Relaxed structures from a DFT study of Co(C2H4)Cl adsorbed on Co(0001)

They can include metastable forms and reference structures, such as a clean host or a free molecule. Learned potentials proposed many of the starting structures, and made any amorphous part.

A slab (C2ClCo65H4, net moment 105.3 μB), relaxed in rev-vdW-DF2 with the first 32 atoms held:
72
Lattice="9.913 0 0 -4.9565 8.5849 0 0 0 22.5" pbc="T T F"
Co 0 1.431 6
Co 2.478 1.431 6
Co 4.957 1.431 6
Co 7.435 1.431 6
Co -1.239 3.577 6
Co 1.239 3.577 6
Co 3.717 3.577 6
Co 6.196 3.577 6
Co -2.478 5.723 6
Co 0 5.723 6
Co 2.478 5.723 6
Co 4.957 5.723 6
Co -3.717 7.87 6
Co -1.239 7.87 6
Co 1.239 7.87 6
Co 3.717 7.87 6
Co 1.239 0.715 8.001
Co 3.717 0.715 8.001
Co 6.196 0.715 8.001
Co 8.674 0.715 8.001
Co 0 2.862 8.001
Co 2.478 2.862 8.001
Co 4.957 2.862 8.001
Co 7.435 2.862 8.001
Co -1.239 5.008 8.001
Co 1.239 5.008 8.001
Co 3.717 5.008 8.001
Co 6.196 5.008 8.001
Co -2.478 7.154 8.001
Co 0 7.154 8.001
Co 2.478 7.154 8.001
Co 4.957 7.154 8.001
Co 4.968 1.431 10.024
Co 7.445 1.414 9.992
Co -1.225 3.569 10.042
Co 3.711 3.568 10.04
Co 6.2 3.595 10.045
Co -2.491 5.711 10.045
Co 0.019 5.723 9.992
Co 2.495 5.717 10.03
Co -3.712 7.88 10.04
Co -1.233 7.859 10.024
Co 1.249 7.864 10.032
Co 3.732 7.858 10.03
Co 0.007 1.443 10.072
Co 2.479 1.43 10.052
Co 1.232 3.564 10.072
Co 4.98 5.71 10.066
Co 7.399 2.781 11.944
Co -1.188 5.079 11.944
Co 1.236 0.722 12.022
Co 3.746 0.699 11.955
Co 6.189 0.7 11.963
Co 8.647 0.685 11.955
Co 4.944 2.845 11.961
Co 2.471 2.862 12.022
Co 1.252 5.047 11.954
Co 3.716 5.005 11.973
Co -2.47 7.173 11.961
Co 0.01 7.167 11.963
Co 2.484 7.151 11.97
Co 4.958 7.157 11.973
Co -0.001 2.862 12.14
Co 6.206 5.002 12.13
C 1.206 2.167 13.663
Co -1.685 3.835 13.727
H 1.268 1.087 13.971
H 2.173 2.655 13.971
C 0.014 2.855 14.268
Cl 6.435 4.872 14.477
H -0.606 2.155 14.859
H 0.31 3.745 14.856

A slab (C2ClCo65H4, net moment 105.3 μB), relaxed in rev-vdW-DF2 with the first 32 atoms held:
72
Lattice="9.913 0 0 -4.9565 8.5849 0 0 0 22.5" pbc="T T F"
Co 0 1.431 6
Co 2.478 1.431 6
Co 4.957 1.431 6
Co 7.435 1.431 6
Co -1.239 3.577 6
Co 1.239 3.577 6
Co 3.717 3.577 6
Co 6.196 3.577 6
Co -2.478 5.723 6
Co 0 5.723 6
Co 2.478 5.723 6
Co 4.957 5.723 6
Co -3.717 7.87 6
Co -1.239 7.87 6
Co 1.239 7.87 6
Co 3.717 7.87 6
Co 1.239 0.715 8.001
Co 3.717 0.715 8.001
Co 6.196 0.715 8.001
Co 8.674 0.715 8.001
Co 0 2.862 8.001
Co 2.478 2.862 8.001
Co 4.957 2.862 8.001
Co 7.435 2.862 8.001
Co -1.239 5.008 8.001
Co 1.239 5.008 8.001
Co 3.717 5.008 8.001
Co 6.196 5.008 8.001
Co -2.478 7.154 8.001
Co 0 7.154 8.001
Co 2.478 7.154 8.001
Co 4.957 7.154 8.001
Co 2.49 1.43 10.024
Co 4.967 1.414 9.992
Co 1.233 3.568 10.04
Co 3.723 3.595 10.045
Co 6.21 3.569 10.042
Co -2.459 5.723 9.992
Co 0.017 5.717 10.03
Co 4.944 5.71 10.045
Co -3.711 7.859 10.024
Co -1.23 7.864 10.032
Co 1.254 7.858 10.03
Co 3.723 7.879 10.04
Co 0.001 1.43 10.052
Co 7.442 1.443 10.072
Co -1.246 3.564 10.072
Co 2.502 5.71 10.066
Co 4.922 2.781 11.944
Co 6.248 5.079 11.945
Co 1.269 0.698 11.954
Co 3.712 0.7 11.963
Co 6.169 0.684 11.955
Co 8.671 0.721 12.022
Co 2.467 2.845 11.961
Co -0.006 2.861 12.022
Co -1.225 5.046 11.955
Co 1.239 5.005 11.973
Co -2.467 7.167 11.963
Co 0.006 7.151 11.971
Co 2.481 7.156 11.973
Co 4.965 7.173 11.961
Co 7.436 2.861 12.141
Co 3.729 5.001 12.13
C 8.644 2.165 13.663
Co 5.754 3.831 13.726
H 8.705 1.084 13.971
H -0.3 2.65 13.969
C 7.455 2.855 14.271
Cl 3.959 4.864 14.476
H 6.835 2.156 14.864
H -2.159 3.744 14.858

A slab (C2ClCo65H4, net moment 105.4 μB), relaxed in rev-vdW-DF2 with the first 32 atoms held:
72
Lattice="9.913 0 0 -4.9565 8.5849 0 0 0 22.5" pbc="T T F"
Co 0 1.431 6
Co 2.478 1.431 6
Co 4.957 1.431 6
Co 7.435 1.431 6
Co -1.239 3.577 6
Co 1.239 3.577 6
Co 3.717 3.577 6
Co 6.196 3.577 6
Co -2.478 5.723 6
Co 0 5.723 6
Co 2.478 5.723 6
Co 4.957 5.723 6
Co -3.717 7.87 6
Co -1.239 7.87 6
Co 1.239 7.87 6
Co 3.717 7.87 6
Co 1.239 0.715 8.001
Co 3.717 0.715 8.001
Co 6.196 0.715 8.001
Co 8.674 0.715 8.001
Co 0 2.862 8.001
Co 2.478 2.862 8.001
Co 4.957 2.862 8.001
Co 7.435 2.862 8.001
Co -1.239 5.008 8.001
Co 1.239 5.008 8.001
Co 3.717 5.008 8.001
Co 6.196 5.008 8.001
Co -2.478 7.154 8.001
Co 0 7.154 8.001
Co 2.478 7.154 8.001
Co 4.957 7.154 8.001
Co 2.485 1.427 10.034
Co 4.965 1.427 10.025
Co 7.446 1.412 9.998
Co 3.717 3.58 10.04
Co 6.201 3.595 10.039
Co -2.491 5.709 10.039
Co 0.022 5.723 9.998
Co 2.498 5.711 10.042
Co -3.72 7.868 10.04
Co -1.232 7.864 10.025
Co 1.248 7.864 10.029
Co 3.738 7.858 10.041
Co 0.005 1.449 10.061
Co -1.22 3.565 10.054
Co 1.225 3.563 10.061
Co 4.97 5.715 10.065
Co 7.377 2.796 11.946
Co -1.211 5.09 11.946
Co 1.245 0.713 11.965
Co 3.722 0.713 11.972
Co 6.189 0.7 11.967
Co 8.669 0.695 11.961
Co 4.95 2.828 11.953
Co 2.483 2.858 11.965
Co 1.254 5.022 11.961
Co 3.726 4.992 12.024
Co -2.453 7.177 11.953
Co 0.01 7.167 11.967
Co 2.465 7.162 11.956
Co 4.973 7.154 12.025
Co -0.001 2.862 12.132
Co 6.219 4.994 12.156
Co -2.004 4.019 13.741
C 5.001 5.696 13.669
H 4.032 5.208 13.969
H 4.934 6.778 13.969
C 6.191 5.012 14.274
Cl -0.219 2.98 14.48
H 5.899 4.122 14.862
H -3.099 5.712 14.861

A slab (C2ClCo65H4, net moment 105.4 μB), relaxed in rev-vdW-DF2 with the first 32 atoms held:
72
Lattice="9.913 0 0 -4.9565 8.5849 0 0 0 22.5" pbc="T T F"
Co 0 1.431 6
Co 2.478 1.431 6
Co 4.957 1.431 6
Co 7.435 1.431 6
Co -1.239 3.577 6
Co 1.239 3.577 6
Co 3.717 3.577 6
Co 6.196 3.577 6
Co -2.478 5.723 6
Co 0 5.723 6
Co 2.478 5.723 6
Co 4.957 5.723 6
Co -3.717 7.87 6
Co -1.239 7.87 6
Co 1.239 7.87 6
Co 3.717 7.87 6
Co 1.239 0.715 8.001
Co 3.717 0.715 8.001
Co 6.196 0.715 8.001
Co 8.674 0.715 8.001
Co 0 2.862 8.001
Co 2.478 2.862 8.001
Co 4.957 2.862 8.001
Co 7.435 2.862 8.001
Co -1.239 5.008 8.001
Co 1.239 5.008 8.001
Co 3.717 5.008 8.001
Co 6.196 5.008 8.001
Co -2.478 7.154 8.001
Co 0 7.154 8.001
Co 2.478 7.154 8.001
Co 4.957 7.154 8.001
Co 0.009 1.427 10.025
Co 2.49 1.411 9.998
Co 7.442 1.427 10.034
Co -1.238 3.58 10.04
Co 1.246 3.594 10.039
Co -2.458 5.711 10.042
Co 2.466 5.709 10.039
Co 4.979 5.723 9.998
Co -3.708 7.864 10.029
Co -1.218 7.858 10.042
Co 1.237 7.868 10.04
Co 3.726 7.864 10.025
Co 4.962 1.449 10.061
Co 3.738 3.566 10.054
Co 6.183 3.563 10.061
Co 0.014 5.715 10.065
Co 2.422 2.795 11.946
Co 3.747 5.09 11.945
Co 1.234 0.7 11.967
Co 3.714 0.694 11.961
Co 6.202 0.712 11.966
Co 8.679 0.713 11.972
Co -0.006 2.827 11.953
Co 7.441 2.858 11.966
Co -1.228 4.992 12.024
Co 6.212 5.022 11.961
Co -2.491 7.161 11.956
Co 0.019 7.153 12.024
Co 2.505 7.176 11.953
Co 4.968 7.167 11.967
Co 4.957 2.862 12.133
Co 1.265 4.993 12.156
Co 2.955 4.017 13.741
C 0.048 5.695 13.668
H -0.921 5.209 13.973
H -0.016 6.776 13.973
C 1.238 5.007 14.271
Cl 4.744 2.986 14.481
H 0.943 4.118 14.86
H 1.861 5.708 14.86

A slab (C2ClCo65H4, net moment 105.3 μB), relaxed in rev-vdW-DF2 with the first 32 atoms held:
72
Lattice="9.913 0 0 -4.9565 8.5849 0 0 0 22.5" pbc="T T F"
Co 0 1.431 6
Co 2.478 1.431 6
Co 4.957 1.431 6
Co 7.435 1.431 6
Co -1.239 3.577 6
Co 1.239 3.577 6
Co 3.717 3.577 6
Co 6.196 3.577 6
Co -2.478 5.723 6
Co 0 5.723 6
Co 2.478 5.723 6
Co 4.957 5.723 6
Co -3.717 7.87 6
Co -1.239 7.87 6
Co 1.239 7.87 6
Co 3.717 7.87 6
Co 1.239 0.715 8.001
Co 3.717 0.715 8.001
Co 6.196 0.715 8.001
Co 8.674 0.715 8.001
Co 0 2.862 8.001
Co 2.478 2.862 8.001
Co 4.957 2.862 8.001
Co 7.435 2.862 8.001
Co -1.239 5.008 8.001
Co 1.239 5.008 8.001
Co 3.717 5.008 8.001
Co 6.196 5.008 8.001
Co -2.478 7.154 8.001
Co 0 7.154 8.001
Co 2.478 7.154 8.001
Co 4.957 7.154 8.001
Co 0.012 1.432 10.024
Co 2.501 1.418 10.048
Co 4.945 1.417 10.047
Co 7.436 1.432 10.023
Co -1.233 3.579 10.032
Co 1.235 3.584 9.993
Co 3.722 3.586 10.042
Co 6.212 3.584 9.992
Co -2.47 5.733 10.029
Co 0.004 5.733 10.03
Co -3.723 7.86 10.04
Co 1.254 7.861 10.04
Co 2.498 5.715 10.07
Co 4.947 5.713 10.073
Co -1.233 7.889 10.065
Co 3.723 7.861 10.052
Co 2.395 2.865 11.948
Co 5.047 2.869 11.944
Co 1.22 0.709 11.962
Co 6.221 0.71 11.962
Co 8.678 0.743 11.954
Co -0.012 2.858 11.964
Co 7.456 2.86 11.963
Co -1.236 5.01 11.969
Co 1.201 4.995 11.955
Co 6.239 4.995 11.957
Co 2.481 7.145 12.02
Co 4.958 7.143 12.022
Co -2.477 7.152 11.972
Co 0.007 7.151 11.974
Co 3.721 0.727 12.131
Co 3.717 5.005 12.141
Co 3.724 3.062 13.731
C 3.714 6.395 13.661
H 2.81 7.002 13.954
H 4.621 6.987 13.968
C 3.695 5.026 14.273
Cl 3.741 0.992 14.483
H 2.767 4.845 14.847
H 4.603 4.832 14.876
